Relaxed structures: P63/mmc InGaO3(0001) on P63mc ZnO(11-20)

6 cells of InGaO3(0001) on 2 of ZnO(11-20), with [01-10] along [1-100]; the film is strained by +4.4% and −2.7% in the plane and −0.7% along its normal. The learned potential PET-MAD placed the film on the substrate, for up to three pairs of terminations. DFT then relaxed up to 6 Å on each side of the interface, with the rest of the substrate held and the rest of the film rigid, and the same atoms of each slab alone.

The interface (18 Ga, 18 In, 110 O and 56 Zn atoms), relaxed in r2SCAN+rVV10:
202
Lattice="0 5.5981 0 -10.4037 0 0 0 0 53.76" pbc="T T F"
O -7.161 0.98 6.539
O -1.96 0.98 6.539
O -9.762 4.628 6.542
O -4.56 4.628 6.542
Zn -5.339 0.711 6.785
Zn -0.137 0.711 6.785
Zn -7.939 4.895 6.787
Zn -2.737 4.895 6.787
Zn -7.803 1.911 8.11
Zn -2.601 1.911 8.11
Zn -5.202 3.692 8.108
Zn 0 3.692 8.108
O -9.773 1.843 8.161
O -4.571 1.843 8.161
O -7.171 3.761 8.16
O -1.97 3.761 8.16
O -7.186 0.95 9.757
Zn -5.211 0.916 9.791
O -1.984 0.95 9.757
Zn -0.009 0.916 9.791
O -9.786 4.651 9.758
Zn -7.811 4.683 9.792
O -4.584 4.651 9.758
Zn -2.61 4.683 9.792
O -9.776 1.866 11.38
Zn -7.801 1.866 11.38
O -4.574 1.866 11.38
Zn -2.599 1.866 11.38
Zn -10.402 3.732 11.38
O -7.175 3.732 11.38
Zn -5.2 3.732 11.38
O -1.974 3.732 11.38
Zn -10.402 0.933 12.996
O -7.175 0.933 12.996
Zn -5.2 0.933 12.996
O -1.974 0.933 12.996
O -9.776 4.665 12.996
Zn -7.801 4.665 12.996
O -4.574 4.665 12.996
Zn -2.599 4.665 12.996
O -9.776 1.866 14.612
Zn -7.801 1.866 14.612
O -4.574 1.866 14.612
Zn -2.599 1.866 14.612
Zn -10.402 3.732 14.612
O -7.175 3.732 14.612
Zn -5.2 3.732 14.612
O -1.974 3.732 14.612
Zn -10.402 0.933 16.228
O -7.175 0.933 16.228
Zn -5.2 0.933 16.228
O -1.974 0.933 16.228
O -9.776 4.665 16.228
Zn -7.801 4.665 16.228
O -4.574 4.665 16.228
Zn -2.599 4.665 16.228
O -9.776 1.866 17.844
Zn -7.801 1.866 17.844
O -4.574 1.866 17.844
Zn -2.599 1.866 17.844
Zn -10.402 3.732 17.844
O -7.175 3.732 17.844
Zn -5.2 3.732 17.844
O -1.974 3.732 17.844
Zn -10.402 0.933 19.46
O -7.175 0.933 19.46
Zn -5.2 0.933 19.46
O -1.974 0.933 19.46
O -9.776 4.665 19.46
Zn -7.801 4.665 19.46
O -4.574 4.665 19.46
Zn -2.599 4.665 19.46
O -9.776 1.866 21.076
Zn -7.801 1.866 21.076
O -4.574 1.866 21.076
Zn -2.599 1.866 21.076
Zn -10.402 3.732 21.076
O -7.175 3.732 21.076
Zn -5.2 3.732 21.076
O -1.974 3.732 21.076
O -7.155 0.923 22.664
O -1.98 0.937 22.694
Zn -0.005 0.9 22.657
Zn -5.186 0.964 22.725
O -9.754 4.655 22.657
Zn -7.777 4.662 22.689
O -4.577 4.682 22.705
Zn -2.607 4.669 22.695
Zn -0.059 3.667 24.193
O -9.791 1.832 24.253
Zn -7.827 1.862 24.256
Zn -2.564 1.874 24.32
O -7.109 3.693 24.279
Zn -5.138 3.771 24.345
O -4.541 1.894 24.355
O -2.027 3.774 24.358
O -9.743 4.595 25.728
O -7.097 0.879 25.774
Zn -7.812 4.664 25.799
Zn -10.384 0.832 25.886
Zn -5.154 1.025 26.005
O -1.961 0.977 25.95
O -4.582 4.72 26.031
Zn -2.594 4.711 26.032
Zn -10.163 3.421 27.25
O -9.59 1.668 27.398
Zn -7.692 1.655 27.492
Zn -5.486 3.902 27.532
Zn -2.613 1.968 27.589
O -7.426 3.608 27.591
O -1.761 3.696 27.565
O -4.661 2.131 27.675
O -6.529 0.258 28.448
O -2.944 0.384 28.623
O -9.911 4.804 28.624
Ga -8.082 4.83 28.896
Ga -1.397 4.993 28.905
Ga -4.868 0.957 29.231
O -5.9 2.053 30.478
O -4.643 5.163 30.622
O -2.852 2.257 30.735
O -8.007 4.949 30.731
O -1.215 5.008 30.737
O -9.755 2.224 30.79
In -9.821 0.365 31.718
In -1.135 3.1 31.739
In -4.532 3.186 31.687
In -6.289 0.36 31.832
In -2.886 0.405 31.794
In -8.142 3.135 31.854
O -8.007 1.231 32.786
O -1.121 1.234 32.819
O -4.603 1.277 32.839
O -6.33 3.99 32.753
O -9.823 4.119 32.802
O -2.877 4.1 32.799
O -9.794 0.443 34.74
O -6.326 0.443 34.74
O -2.859 0.443 34.74
Ga -8.06 1.328 34.74
Ga -4.593 1.328 34.74
Ga -1.125 1.328 34.74
O -8.06 3.241 34.74
O -4.593 3.241 34.74
O -1.125 3.241 34.74
Ga -9.794 4.127 34.74
Ga -6.327 4.127 34.74
Ga -2.859 4.127 34.74
O -8.06 1.273 36.686
O -4.592 1.273 36.686
O -1.124 1.273 36.686
O -9.794 4.072 36.686
O -6.326 4.072 36.686
O -2.858 4.072 36.686
In -9.794 0.362 37.726
In -6.326 0.362 37.726
In -2.858 0.362 37.726
In -8.06 3.161 37.726
In -4.592 3.161 37.726
In -1.124 3.161 37.726
O -9.794 2.25 38.765
O -6.326 2.25 38.765
O -2.858 2.25 38.765
O -8.06 5.049 38.765
O -4.592 5.049 38.765
O -1.124 5.049 38.765
O -9.794 0.28 40.712
O -6.327 0.28 40.712
O -2.859 0.28 40.712
Ga -9.794 2.193 40.711
Ga -6.326 2.193 40.711
Ga -2.859 2.193 40.711
O -8.06 3.079 40.712
O -4.593 3.079 40.712
O -1.125 3.079 40.712
Ga -8.06 4.992 40.711
Ga -4.593 4.992 40.711
Ga -1.125 4.992 40.711
O -9.792 2.281 42.626
O -6.324 2.281 42.626
O -2.856 2.281 42.626
O -8.06 5.042 42.685
O -4.592 5.042 42.685
O -1.124 5.042 42.685
In -8.058 3.131 43.614
In -4.59 3.131 43.614
In -1.123 3.131 43.614
In -9.793 0.42 43.764
In -6.326 0.42 43.764
In -2.858 0.42 43.764
O -8.06 1.326 44.706
O -4.592 1.326 44.706
O -1.124 1.326 44.706
O -9.792 4.06 44.797
O -6.324 4.06 44.797
O -2.856 4.06 44.797
Ga -9.794 3.788 46.594
Ga -6.326 3.788 46.594
Ga -2.858 3.788 46.594
O -8.06 3.741 47.218
O -4.592 3.741 47.218
O -1.124 3.741 47.218

The strained slab of P63/mmc InGaO3(0001) alone (18 Ga, 18 In and 54 O atoms), relaxed in r2SCAN+rVV10:
90
Lattice="0 5.5981 0 -10.4037 0 0 0 0 32" pbc="T T F"
O -9.8 5.402 6.532
O -6.332 5.402 6.532
O -2.865 5.402 6.532
Ga -8.066 5.362 7.152
Ga -4.599 5.362 7.152
Ga -1.131 5.362 7.152
O -8.065 5.047 8.935
O -4.597 5.047 8.934
O -1.129 5.047 8.935
O -9.798 2.177 9.014
O -6.33 2.177 9.014
O -2.862 2.177 9.014
In -8.064 3.087 9.963
In -4.596 3.087 9.963
In -1.128 3.087 9.963
In -9.798 0.375 10.12
In -6.33 0.375 10.12
In -2.863 0.375 10.12
O -9.798 4.062 11.042
O -6.33 4.061 11.042
O -2.862 4.062 11.042
O -8.064 1.229 11.103
O -4.596 1.23 11.103
O -1.128 1.229 11.103
O -9.797 0.434 13.015
O -6.33 0.434 13.015
O -2.862 0.434 13.015
Ga -8.064 1.319 13.015
Ga -4.596 1.319 13.015
Ga -1.128 1.319 13.015
O -8.063 3.233 13.015
O -4.596 3.233 13.015
O -1.128 3.233 13.015
Ga -9.798 4.118 13.015
Ga -6.33 4.118 13.015
Ga -2.862 4.118 13.015
O -8.063 1.264 14.961
O -4.595 1.264 14.961
O -1.127 1.264 14.961
O -9.797 4.063 14.961
O -6.329 4.063 14.961
O -2.861 4.063 14.961
In -9.797 0.353 16.001
In -6.329 0.353 16.001
In -2.861 0.353 16.001
In -8.063 3.152 16.001
In -4.595 3.152 16.001
In -1.127 3.152 16.001
O -9.797 2.241 17.04
O -6.329 2.241 17.04
O -2.861 2.241 17.04
O -8.063 5.04 17.04
O -4.595 5.04 17.04
O -1.127 5.04 17.04
O -9.798 0.271 18.987
O -6.33 0.271 18.987
O -2.862 0.271 18.987
Ga -9.797 2.184 18.986
Ga -6.33 2.184 18.986
Ga -2.862 2.184 18.986
O -8.064 3.07 18.987
O -4.596 3.07 18.987
O -1.128 3.07 18.987
Ga -8.063 4.983 18.986
Ga -4.596 4.983 18.986
Ga -1.128 4.983 18.986
O -9.795 2.272 20.901
O -6.327 2.272 20.901
O -2.859 2.272 20.901
O -8.063 5.033 20.96
O -4.595 5.033 20.96
O -1.127 5.033 20.96
In -8.062 3.122 21.889
In -4.594 3.122 21.889
In -1.126 3.122 21.889
In -9.797 0.411 22.039
In -6.329 0.411 22.039
In -2.861 0.411 22.039
O -8.063 1.317 22.982
O -4.595 1.317 22.982
O -1.127 1.317 22.982
O -9.795 4.051 23.072
O -6.327 4.051 23.072
O -2.859 4.051 23.072
Ga -9.797 3.779 24.869
Ga -6.33 3.779 24.869
Ga -2.862 3.779 24.869
O -8.063 3.732 25.493
O -4.595 3.732 25.493
O -1.127 3.732 25.493
